Relaxed structures: amorphous Ge44Ti32Ta14La10 oxide

A learned potential made each cell by melting and quenching, and DFT then relaxed it at 0 K.

A cell of the glass, with its volume free (Ge15La3O69Ta5Ti11), relaxed in r2SCAN+rVV10:
103
Lattice="10.9799 0 0 0 10.9799 0 0 0 10.9799" pbc="T T T"
O 2.189 1.332 0.128
Ti 1.437 5.584 0.13
O 7.033 9.666 0.087
Ge 3.717 0.406 0.307
O 2.562 7.052 0.272
Ge 10.622 9.465 0.639
O 5.293 1.002 0.728
O 8.603 4.79 0.701
O 4.678 8.225 0.663
O 10.325 0.161 0.851
O 8.065 1.443 0.873
O 1.915 4.029 0.872
O 1.296 9.124 0.972
Ta 9.538 6.423 1.135
Ge 6.396 8.447 1.168
Ge 1.565 2.418 1.417
O 7.182 6.911 1.393
O 9.548 8.316 1.356
Ti 2.906 8.533 1.561
O 0.389 6.026 1.719
O 3.38 10.397 1.778
O 10.873 2.382 1.912
Ta 9.342 1.238 2.279
La 6.762 4.795 2.46
O 4.468 5.159 2.472
O 6.329 9.297 2.696
O 2.587 1.99 2.785
O 7.907 2.571 2.982
O 9.239 5.953 2.976
O 8.904 10.558 3.105
O 3.376 7.923 3.171
O 0.581 7.859 3.446
Ti 2.969 0.383 3.459
O 1.397 10.448 3.678
Ta 0.12 5.961 3.799
Ta 3.811 6.145 3.827
O 4.747 0.276 3.893
O 2.017 5.608 3.857
O 5.932 6.781 4.141
Ge 6.456 8.473 4.211
O 5.634 3.264 4.302
O 10.878 4.054 4.284
O 9.764 1.376 4.356
Ge 7.102 2.306 4.526
Ge 0.856 9.082 4.629
O 7.032 0.607 5.032
Ti 8.966 10.69 5.002
O 7.994 8.734 5.062
Ti 10.217 2.928 5.449
O 10.524 6.63 5.431
O 5.256 9.04 5.377
O 2.946 0.516 5.506
O 8.272 3.21 5.537
O 10.343 9.488 5.492
O 4.181 5.497 5.582
O 2.984 3.287 5.68
Ta 4.992 0.068 5.759
O 2.097 8.559 5.783
Ge 4.741 3.657 5.987
O 0.519 1.879 6.312
Ge 2.247 1.883 6.381
O 5.127 1.853 6.439
O 6.271 4.522 6.398
Ti 9.206 7.574 6.353
O 8.021 6.251 6.528
O 8.992 0.554 6.814
La 5.751 6.828 6.88
O 10.048 4.109 6.961
Ti 7.932 4.244 7.209
O 6.3 10.458 7.231
O 3.877 10.205 7.338
Ge 2.305 9.264 7.382
O 8.519 8.651 7.792
O 1.092 10.359 7.795
Ti 7.481 0.872 7.872
O 4.264 4.074 7.88
O 10.351 6.886 7.937
O 7.39 2.695 7.974
O 2.4 1.933 8.17
O 2.707 7.963 8.472
Ti 10.701 4.585 8.68
O 6.607 5.345 8.686
Ge 5.106 10.163 8.683
La 10.66 0.738 8.78
Ge 2.845 3.476 8.871
O 5.397 8.421 8.905
O 8.852 4.594 8.979
O 1.735 4.836 9.145
Ge 9.466 7.901 9.058
O 5.856 0.698 9.244
O 10.939 2.992 9.315
O 8.339 0.519 9.408
Ge 5.179 4.476 9.521
O 4.356 6.054 9.577
Ti 3.88 7.692 9.858
O 10.37 9.192 9.867
O 3.74 10.18 9.983
O 3.981 3.321 10.212
Ge 7.739 5.254 10.158
O 8.441 6.985 10.238
O 10.74 5.882 10.406
Ti 6.919 0.492 10.866
O 6.306 4.412 10.917

A cell of the glass, with its volume free (Ge15La4O68Ta4Ti11), relaxed in r2SCAN+rVV10:
102
Lattice="11.1296 0 0 0 11.1296 0 0 0 11.1296" pbc="T T T"
Ti 7.292 9.694 0.002
O 0.656 3.408 0.066
Ti 10.147 10.028 0.166
O 5.226 5.516 0.309
O 3.242 3.599 0.432
O 1.817 6.409 0.499
Ge 8.679 6.602 0.451
Ge 2.858 1.9 0.64
Ti 1.395 8.27 0.643
Ge 6.039 1.438 0.838
O 9.175 2.946 0.854
O 7.306 7.709 0.935
O 7.673 5.198 1.001
O 4.319 1.054 1.114
O 0.531 9.907 1.155
O 8.788 9.926 1.332
Ge 5.987 6.594 1.441
O 4.695 7.8 1.571
Ti 10.952 1.991 1.663
O 9.735 7.088 1.808
O 1.644 1.533 1.874
Ge 7.928 3.704 1.921
O 6.711 2.489 2.118
O 6.376 11.061 2.207
O 1.833 8.241 2.477
O 10.868 3.617 2.591
O 10.414 0.822 2.804
Ti 3.588 8.284 2.848
O 6.397 6.406 3.143
O 3.769 10.089 3.284
La 1.324 10.689 3.428
O 8.273 4.153 3.536
Ge 5.202 11.102 3.494
Ta 9.947 7.516 3.612
O 10.616 9.229 3.644
La 8.553 10.549 3.802
O 4.482 1.492 3.96
Ge 0.072 4.354 4.109
O 5.002 4.389 4.239
O 10.972 6.067 4.324
O 3.713 7.296 4.299
O 1.743 3.923 4.41
O 8.39 7.966 4.374
O 8.372 1.533 4.59
Ge 6.252 5.581 4.656
O 6.19 10.263 4.739
Ge 4.882 2.826 5.038
Ti 8.166 3.136 5.197
O 1.099 1.343 5.379
O 10.176 3.688 5.412
O 7.611 5.191 5.684
O 1.31 9.86 5.661
Ge 1.901 2.886 5.816
O 6.376 2.767 5.888
O 5.656 6.664 6.006
Ge 4.072 7.43 5.986
O 3.581 2.776 6.204
O 9.805 10.484 6.273
O 4.35 9.064 6.533
Ge 5.822 10.051 6.503
O 2.905 6.379 6.723
Ta 0.625 11.1 6.791
O 5.554 0.473 7.112
O 8.533 3.074 7.084
O 1.095 3.793 7.087
O 7.242 9.217 7.193
Ta 10.318 3.667 7.408
O 10.837 1.722 7.612
O 2.207 0.491 7.697
La 7.456 6.439 7.728
O 9.6 8.042 7.841
Ti 8.999 9.797 7.756
O 9.819 5.448 7.943
La 6.595 2.088 8.317
O 1.03 7.736 8.392
O 8.481 0.518 8.452
Ti 2.456 6.545 8.46
O 10.839 10.527 8.602
O 6.122 4.684 8.818
O 4.263 2.407 8.945
O 3.778 7.716 8.92
Ge 3.288 0.978 8.973
Ti 10.042 1.005 9.142
Ta 10.593 6.924 9.141
O 9.731 3.075 9.33
O 0.899 5.48 9.286
O 4.27 10.686 9.27
O 3.296 5.097 9.495
O 8.544 6.967 9.845
Ge 4.161 9.091 9.929
O 8.666 9.636 9.969
Ti 4.988 4.244 10.135
O 2.173 1.156 10.34
O 5.826 8.877 10.362
O 10.878 8.183 10.673
O 6.056 2.814 10.761
Ge 10.157 3.868 10.811
Ti 1.979 4.844 10.8
O 6.866 0.338 10.851
O 10.131 5.587 10.917
O 10.336 0.793 11.026
O 2.824 9.077 11.082

A cell of the glass, with its volume free (Ge14La3O65Ta5Ti10), relaxed in r2SCAN+rVV10:
97
Lattice="10.9171 0 0 0 10.9171 0 0 0 10.9171" pbc="T T T"
Ti 0.25 1.559 0.079
O 10.374 3.147 0.232
O 0.735 5.735 0.238
O 7.184 7.229 0.272
O 3.096 10.827 0.299
O 4.886 8.624 0.499
O 7.931 2.231 0.568
O 8.948 5.289 0.647
O 1.159 8.822 0.643
O 6.346 0.259 0.746
La 5.675 2.874 0.791
O 9.81 0.546 1.126
O 1.452 1.471 1.366
Ti 9.062 3.486 1.616
Ge 7.444 5.943 1.577
O 5.611 5.964 1.698
Ge 5.757 9.811 1.683
Ge 0.985 5.381 1.971
Ti 2.884 0.409 2.054
O 7.387 4.205 2.092
O 2.466 4.431 2.173
O 3.933 2.09 2.266
Ge 0.725 8.628 2.309
O 6.66 8.609 2.525
O 9.942 8.99 2.548
O 10.601 4.381 2.633
O 4.387 10.349 2.59
O 1.064 6.962 2.808
Ge 9.418 0.646 2.861
O 8.239 6.72 2.965
O 1.634 10.033 2.954
O 9.049 2.378 3.121
Ge 8.297 8.808 3.197
O 8.027 10.605 3.24
Ta 3.112 3.247 3.618
O 10.606 0.659 4.115
O 1.958 1.907 4.074
O 3.28 7.441 4.567
O 2.184 4.639 4.737
O 4.587 3.253 4.792
O 6.733 4.801 4.768
O 8.3 8.226 4.848
La 10.654 3.142 4.938
Ta 8.037 6.155 4.939
Ti 1.27 10.89 4.878
O 3.161 10.521 5.054
O 9.474 5.163 5.35
O 0.611 9.31 5.437
Ge 2.476 6.16 5.521
Ge 3.574 8.929 5.517
Ti 6.065 3.547 5.89
O 7.444 2.328 6.046
O 0.864 6.604 6
O 7.482 10.388 6.348
O 0.931 0.952 6.389
O 5.033 8.539 6.499
O 7.301 6.792 6.552
Ti 7.799 8.596 6.809
Ta 0.51 8.209 7
O 2.569 8.571 6.975
Ge 7.045 0.949 7.093
O 5.326 1.436 7.136
O 10.014 2.606 7.08
O 3.424 6.049 7.08
O 9.577 8.22 7.119
O 2.344 3.264 7.243
O 6.05 4.491 7.457
Ge 1.75 1.714 7.717
Ti 4.101 7.634 7.829
O 2.9 0.518 8.241
O 1.01 6.887 8.597
O 7.426 8.728 8.566
O 0.581 9.428 8.616
Ge 4.512 1.068 8.664
Ti 9.842 2.852 8.757
Ge 7.114 4.905 8.799
O 7.299 0.844 8.865
O 10.674 4.571 8.877
O 8.152 3.511 8.989
La 2.157 4.703 9.004
O 5.344 7.105 9.016
O 8.326 6.19 9.064
O 5.032 10.351 9.183
O 0.985 2.206 9.278
O 3.014 8.335 9.5
O 9.742 1.05 9.616
O 4.539 2.374 9.787
Ti 0.964 8.24 9.843
Ge 8.209 7.997 9.939
Ti 10.037 5.714 10.136
O 9.957 7.62 10.196
O 6.094 4.909 10.262
Ge 3.899 9.619 10.281
Ta 8.135 0.5 10.55
O 3.479 5.725 10.705
O 8.343 9.582 10.827
Ta 5.068 6.556 10.882

A cell of the glass, with its volume free (Ge15La3O69Ta5Ti11), relaxed in r2SCAN+rVV10:
103
Lattice="11.3117 0 0 0 11.3117 0 0 0 11.3117" pbc="T T T"
O 1.417 5.005 0.009
Ti 9.399 2.562 0.133
O 10.81 9.034 0.183
Ti 1.568 1.309 0.334
O 5.889 10.096 0.529
Ti 9.088 5.427 0.779
Ta 7.53 11.223 0.924
O 10.4 3.974 1.071
O 8.399 1.596 1.273
O 7.921 6.755 1.36
Ta 1.027 9.072 1.378
Ti 4.013 10.718 1.449
Ge 0.771 4.292 1.481
O 2.981 9.288 1.584
O 2.839 0.777 1.668
O 1.293 2.647 1.654
O 0.781 7.536 2.351
O 7.856 10.322 2.555
O 5.298 11.201 2.715
O 3.576 3.865 2.76
O 0.625 10.253 2.799
O 8.858 5.007 2.861
O 5.83 5.639 2.951
Ge 7.444 6.208 2.966
O 0.641 4.991 3.091
O 2.909 6.384 3.743
La 2.234 2.254 3.798
O 10.652 2.846 3.905
Ti 4.31 4.982 3.877
Ti 1.263 6.741 4.018
Ti 10.171 4.634 4.205
Ge 8.158 10.589 4.236
O 2.827 11.056 4.215
O 8.778 0.883 4.385
O 7.76 6.997 4.509
Ge 1.223 10.315 4.516
Ta 4.759 11.013 4.512
O 10.498 6.529 4.569
O 4.578 9.059 4.586
O 9.279 9.369 4.68
O 0.388 0.585 4.785
O 4.576 1.57 4.782
O 1.283 8.548 4.841
Ge 10.258 1.534 4.998
O 5.56 3.908 5.03
O 6.688 10.721 5.24
O 3.042 3.995 5.262
Ti 9.373 7.702 5.417
O 8.875 4.41 5.519
O 4.789 6.326 5.553
Ge 4.469 7.965 5.92
Ti 4.272 3.02 6.047
O 0.015 4.191 5.996
O 1.304 6.436 6.161
La 6.739 5.39 6.371
O 1.533 10.339 6.433
O 2.756 1.745 6.633
O 10.654 8.427 6.607
O 4.546 10.909 6.577
O 9.984 1.924 6.7
Ge 2.868 0.084 7.047
Ge 9.69 3.679 6.995
O 8.424 7.187 7.035
O 3.112 8.236 6.99
Ta 1.171 8.271 7.002
O 5.782 8.383 7.119
Ti 6.472 10.81 7.274
Ge 0.662 5.205 7.38
O 4.942 3.791 7.601
O 8.12 10.025 7.627
O 8.007 3.605 7.752
O 6.728 1.162 7.869
O 1.928 4.381 8.337
O 10.445 4.678 8.251
Ge 8.332 8.395 8.31
O 0.692 6.807 8.461
O 5.572 6.146 8.617
O 2.814 10.959 8.707
O 0.975 9.211 8.843
Ge 7.413 2.429 8.948
Ge 5.463 7.956 8.855
O 5.708 10.18 8.851
Ge 5.131 4.524 9.17
O 9.812 8.555 9.212
O 7.108 8.059 9.521
O 8.904 1.863 9.728
O 4.015 8.435 9.709
La 10.477 10.934 9.786
O 6.274 3.407 9.861
Ti 2.569 9.634 9.927
Ge 2.249 4.109 10.03
Ta 11.287 7.631 10.118
O 2.193 2.37 10.334
O 3.868 4.675 10.329
Ge 5.463 10.982 10.337
O 6.509 0.99 10.746
O 3.8 11.044 10.864
O 10.31 6.325 11.003
O 1.682 8.03 10.95
O 8.656 10.492 11.064
O 1.336 10.739 11.111
O 10.987 1.473 11.246
O 8.34 4.135 11.168

A cell of the glass, with its volume free (Ge15La4O68Ta4Ti11), relaxed in r2SCAN+rVV10:
102
Lattice="11.3115 0 0 0 11.3115 0 0 0 11.3115" pbc="T T T"
O 6.847 11.047 0.047
Ti 3.15 1.567 0.217
O 1.74 5.989 0.222
O 10.213 6.501 0.269
O 0.953 8.593 0.256
O 5.702 5.538 0.535
O 4.561 8.041 0.643
Ge 0.531 7 0.863
Ge 9.124 5.299 0.95
Ge 7.929 10.305 1.233
La 0.494 10.815 1.158
O 2.745 0.246 1.34
O 6.742 2.345 1.308
O 3.669 2.806 1.41
Ti 8.731 2.09 1.574
O 9.884 3.836 1.568
O 4.868 10.288 1.623
O 10.555 1.535 1.696
O 3.565 5.707 1.855
O 7.213 8.934 2.035
O 1.344 4.034 2.122
O 8.425 0.313 2.24
Ge 6.189 5.572 2.223
O 7.963 5.713 2.203
Ti 5.437 8.598 2.316
Ge 0.117 2.892 2.418
Ti 3.149 4.143 2.572
O 0.315 7.063 2.591
O 10.203 9.76 2.689
Ge 6.263 2.564 3.009
O 5.49 4.17 3.036
O 1.501 9.649 3.033
O 5.618 6.938 3.07
O 1.15 1.441 3.382
O 7.976 2.883 3.445
La 3.511 11.254 3.519
O 5.257 1.406 3.693
Ti 0.291 8.522 3.658
O 10.602 3.027 4.041
O 5.072 9.385 4.016
Ge 9.259 10.215 4.132
O 3.12 3.942 4.404
O 9.825 5.658 4.529
O 7.614 10.515 4.614
Ge 11.273 1.498 4.704
Ti 8.947 4.047 4.774
O 9.822 8.607 4.787
O 10.114 0.24 4.9
O 7.282 7.837 5.159
Ge 6.409 9.349 5.222
Ti 8.886 7.013 5.343
O 1.069 8.106 5.309
O 7.591 5.275 5.429
O 2.089 10.666 5.646
O 3.568 1.575 5.856
Ge 3.828 3.348 5.868
O 5.548 3.574 6.06
O 0.731 1.844 6.222
O 9.207 3.239 6.28
Ge 1.247 9.315 6.52
Ge 2.153 0.863 6.581
Ge 6.282 5.1 6.59
O 5.675 9.642 6.73
O 5.181 6.385 6.753
O 9.382 7.047 7.094
O 11.041 9.992 7.066
O 3.006 3.952 7.29
O 2.249 8.861 7.858
La 4.613 8.135 8.061
O 2.013 0.379 8.205
O 7.103 4.79 8.184
La 9.229 2.985 8.548
O 8.851 9.813 8.628
Ge 10.46 10.532 8.624
O 10.46 0.987 8.693
O 7.255 1.49 8.937
Ta 9.838 6.859 8.888
O 0.673 3.136 8.968
Ti 2.456 3.787 9.013
O 10.168 5.104 8.985
O 0.046 7.878 9.157
Ti 0.985 1.381 9.404
O 2.934 2.207 9.619
O 5.242 6.453 9.678
O 8.135 7.367 9.713
Ti 1.72 8.836 9.772
O 6.102 9.248 9.828
O 2.881 7.46 9.889
Ge 7.862 9.124 9.924
O 0.411 10.482 9.879
Ta 6.474 5.081 10.013
O 5.826 3.361 10.223
O 3.431 4.75 10.187
O 3.234 9.932 10.291
Ta 6.602 1.6 10.609
O 4.763 0.787 10.796
O 8.175 4.807 10.859
O 8.563 1.941 11.101
Ti 4.828 10.113 11.12
O 1.204 1.478 11.193
Ta 3.704 6.326 11.268
O 8.943 9.538 11.308

A cell of the glass, with its volume free (Ge14La3O65Ta5Ti10), relaxed in r2SCAN+rVV10:
97
Lattice="11.0624 0 0 0 11.0624 0 0 0 11.0624" pbc="T T T"
Ti 7.049 5.671 0.087
Ti 8.207 2.618 0.281
O 5.636 6.799 0.324
O 4.437 9.253 0.348
Ge 3.659 10.799 0.324
O 5.098 0.788 0.482
O 6.891 3.9 0.525
O 8.839 0.879 0.648
O 0.138 7.143 0.913
Ti 8.656 10.133 0.977
Ge 0.316 2.527 1.125
O 8.608 8.143 1.102
O 1.902 9.144 1.167
O 9.77 3.205 1.31
Ge 1.876 7.34 1.334
Ge 5.024 8.005 1.404
O 10.486 9.874 1.368
O 2.647 0.448 1.689
O 1.792 3.304 1.766
O 7.531 5.892 1.939
Ge 5.573 1.216 2.123
O 7.096 2.036 2.227
O 3.584 7.336 2.18
Ta 0.935 10.366 2.349
O 0.316 1.214 2.357
O 4.426 2.532 2.521
O 7.956 10.278 2.644
Ge 2.725 2.101 2.658
O 6.165 8.352 2.706
Ta 8.026 7.473 2.832
O 1.498 6.676 3.016
O 9.812 7.049 3.341
O 5.355 10.984 3.273
La 9.13 1.292 3.391
La 6.365 4.219 3.441
O 4.305 5.239 3.905
O 1.721 9.555 3.867
O 10.501 10.459 3.968
Ti 3.235 6.552 4.063
O 0 4.575 4.214
O 2.332 1.643 4.264
O 7.286 6.277 4.302
Ti 0.152 6.422 4.297
Ta 6.721 10.075 4.342
O 8.527 3.4 4.351
O 8.023 8.573 4.625
O 7.642 0.39 5.016
O 3.948 7.771 5.18
O 5.601 2.946 5.285
O 1.923 5.981 5.404
Ta 0.402 9.741 5.391
O 10.859 2.133 5.453
Ta 9.905 3.836 5.514
O 0.225 7.891 5.486
Ti 8.086 6.988 5.798
O 9.516 5.826 5.868
O 5.812 9.495 5.927
Ti 1.543 1.769 5.988
O 2.713 3.508 6.023
O 1.553 0.009 6.194
Ti 4.477 2.952 6.559
Ge 4.53 8.516 6.625
Ge 1.827 4.879 6.757
O 7.067 5.821 6.772
O 10.288 10.006 6.895
O 8.715 3.269 7.131
O 0.175 4.365 7.082
O 4.183 1.24 7.225
O 3.334 9.526 7.416
O 8.469 7.953 7.498
O 4.8 4.35 7.674
O 1.798 2.167 7.91
Ge 5.741 5.783 7.915
O 4.953 7.334 7.857
Ge 9.19 9.438 8.108
O 2.395 5.607 8.252
O 8.156 10.92 8.302
Ge 3.891 10.955 8.283
Ti 8.682 2.003 8.437
La 9.153 5.389 8.42
O 10.374 1.524 8.531
O 5.464 10.395 8.799
Ge 0.708 2.399 9.206
O 6.739 5.459 9.293
O 11.016 6.685 9.342
Ge 6.858 10.997 9.593
O 7.166 1.668 9.748
Ge 1.378 5.701 9.697
O 2.978 0.093 9.801
O 8.949 3.304 9.759
O 9.741 9.122 9.753
O 0.666 4.061 9.936
O 8.789 6.16 10.603
O 0.781 1.6 10.772
Ti 9.963 7.577 10.827
O 7.224 9.912 10.861
O 2.395 6.306 11.001
